Relaxed point defects in TeZr3O8 (P21/c)

Each is one defect in a periodic cell, named by the atoms that it adds and removes. Nearby atoms may have rearranged, and its site needn't be the most stable one. Unless it was free, the lattice is the bulk crystal's, which may come from another functional.

One Zr vacancy (O128Te16Zr47), relaxed in r2SCAN:
191
Lattice="1.7569 0 -10.6172 -2.6353 10.4157 15.9257 21.0444 0 5.2786" pbc="T T T"
O 1.57 1.259 -7.821
O 9.182 0.922 -6.384
O 3.956 0.933 -6.059
O 1.153 1.33 -5.161
O 6.348 1.321 -5.189
Te 9.906 0.055 -4.21
Zr 4.72 0.246 -4.202
Zr 16.359 0.159 -4.223
Zr 21.498 0.207 -4.207
Zr 6.991 2.735 -3.759
Zr 1.817 2.81 -3.742
O 15.201 1.831 -3.608
O 3.541 1.697 -3.397
O 8.729 1.667 -3.369
O 12.658 1.023 -2.759
O 5.504 3.9 -2.762
O 17.449 1.264 -2.559
O 0.703 1.267 -2.516
O 5.92 1.291 -2.538
O 14.186 3.375 -1.922
O 2.586 3.537 -1.863
O 7.79 3.434 -1.771
Zr 15.901 2.436 -1.577
Zr 21.063 2.386 -1.552
Te 9.601 2.79 -1.636
Zr 4.311 2.43 -1.484
Zr 1.381 4.996 -1.1
Te 12.946 0.035 -1.001
O 14.758 0.758 -0.952
Zr 6.533 4.988 -0.995
O 19.846 0.916 -0.799
O 3.003 0.981 -0.753
O 8.301 0.82 -0.426
O 4.888 4.036 -0.246
O 12.243 1.59 -0.097
O 16.583 3.864 -0.136
O 5.339 1.264 0.01
O 9.92 3.79 0.047
O 0.248 1.333 0.143
O 17.012 1.328 0.094
O 0.262 6.55 0.139
O 2.125 4.308 0.798
O 18.918 4.294 0.772
O 13.751 4.42 0.753
O 7.335 4.51 0.868
Zr 15.48 0.164 1.085
Zr 20.628 0.207 1.099
Zr 3.875 0.274 1.117
Te 9.069 5.139 1.127
Zr 3.888 5.353 1.124
Zr 0.924 2.825 1.55
Zr 17.712 2.801 1.518
O 14.333 1.842 1.707
Te 12.511 2.548 1.668
O 2.599 1.696 1.868
O 19.403 1.676 1.85
O 2.67 6.908 1.877
O 8.776 1.678 1.974
O 11.848 0.956 2.535
O 16.143 3.932 2.52
O 21.282 3.933 2.504
O 11.811 6.226 2.574
O 16.581 1.261 2.749
O 4.24 4.107 2.698
O 4.832 1.13 2.83
O 9.238 4.029 2.81
O -0.155 6.473 2.793
O 5.049 6.546 2.758
O 6.607 3.356 3.439
O 13.315 3.355 3.427
O 18.472 3.508 3.423
O 1.737 8.74 3.442
O 1.639 3.467 3.474
Te 8.257 2.584 3.626
Zr 3.446 2.413 3.721
Zr 15.043 2.421 3.744
Zr 20.178 2.385 3.753
Zr 3.394 7.584 3.76
Zr 5.55 4.982 4.12
Zr 0.502 4.975 4.198
Zr 17.274 4.999 4.175
Te 12.079 5.232 4.312
O 13.91 0.726 4.355
O 13.894 5.956 4.361
O 18.96 0.914 4.506
O 7.344 6.035 4.467
O 2.215 6.099 4.538
O 18.964 6.127 4.501
O 11.418 1.545 5.192
O 15.705 3.863 5.175
O 20.834 3.876 5.154
O 11.382 6.794 5.218
O 4.143 9.023 5.198
O 8.906 3.021 5.271
O 4.115 3.831 5.26
O 16.142 1.327 5.406
O 4.542 6.481 5.429
O 16.14 6.539 5.406
O -0.597 6.543 5.451
O 1.277 4.277 6.114
O 6.434 4.333 6.102
O 18.031 4.297 6.078
O 12.881 4.435 6.063
O 1.309 9.48 6.089
Te 8.037 5.37 6.255
Zr 2.973 5.351 6.448
Zr 14.605 5.372 6.395
Zr 19.741 5.423 6.403
O 6.242 9.625 6.366
Zr 16.833 2.802 6.832
Zr 16.839 8.012 6.831
Te 11.627 2.547 6.91
Zr 5.148 7.878 6.862
Zr 0.09 8.033 6.851
O 13.457 7.051 7.02
Te 11.642 7.775 6.957
O 6.991 6.811 7.079
O 18.52 1.678 7.163
O 1.797 6.877 7.193
O 18.532 6.892 7.163
O 15.265 3.936 7.829
O 20.376 3.941 7.811
O 3.705 9.06 7.838
O 15.271 9.141 7.829
O 10.938 6.229 7.872
O 8.465 4.264 7.96
O 4.145 6.427 8.108
O -1.041 6.477 8.1
O 15.707 6.47 8.062
O 8.483 9.549 8.097
O 17.595 3.507 8.736
O 12.454 8.586 8.722
O 0.869 8.748 8.742
O 17.608 8.72 8.731
O 5.99 8.539 8.825
Zr 2.525 7.577 9.092
Zr 14.169 7.63 9.053
Zr 19.317 7.594 9.061
Te 7.708 7.748 9.205
Zr 4.73 10.223 9.429
Zr 16.4 4.997 9.488
Zr -0.358 10.209 9.51
Zr 16.397 10.204 9.484
Te 11.198 5.224 9.603
Te 11.219 10.401 9.594
O 13.007 5.96 9.672
O 18.097 6.122 9.814
O 1.296 6.163 9.848
O 6.629 6.203 9.922
O 19.972 3.87 10.477
O 10.477 6.771 10.531
O 3.25 9.097 10.491
O 14.836 9.066 10.486
O 19.979 9.079 10.472
O 15.259 6.532 10.715
O 3.708 6.594 10.753
O 7.964 8.752 10.8
O 0.419 9.495 11.406
O 17.163 9.493 11.385
O 12.017 9.607 11.373
O 5.525 9.713 11.433
Zr 13.716 5.363 11.703
Zr 18.873 5.422 11.716
Zr 15.958 8.006 12.14
Zr -0.796 8.02 12.16
Zr 4.287 8.038 12.173
O 12.571 7.039 12.326
Te 10.766 7.776 12.269
O 17.652 6.888 12.469
O 6.117 7.206 12.576
O 14.393 9.14 13.14
O 19.552 9.136 13.118
O 2.811 9.19 13.162
O 14.821 6.469 13.368
O 7.514 9.561 13.4
O 11.565 8.576 14.026
O 16.729 8.726 14.037
Te 6.797 7.941 14.259
O 5.05 8.7 14.269
Zr 13.285 7.636 14.359
Zr 18.435 7.598 14.366
Zr -1.246 10.208 14.834
Zr 15.517 10.211 14.792
Zr 3.821 10.338 14.898
O 13.951 9.075 15.791
O 19.11 9.086 15.772
O 7.256 9.118 16.104
O 16.287 9.496 16.692
O 11.12 9.641 16.674
Te 6.231 10.315 17.101
O 18.667 9.137 18.428
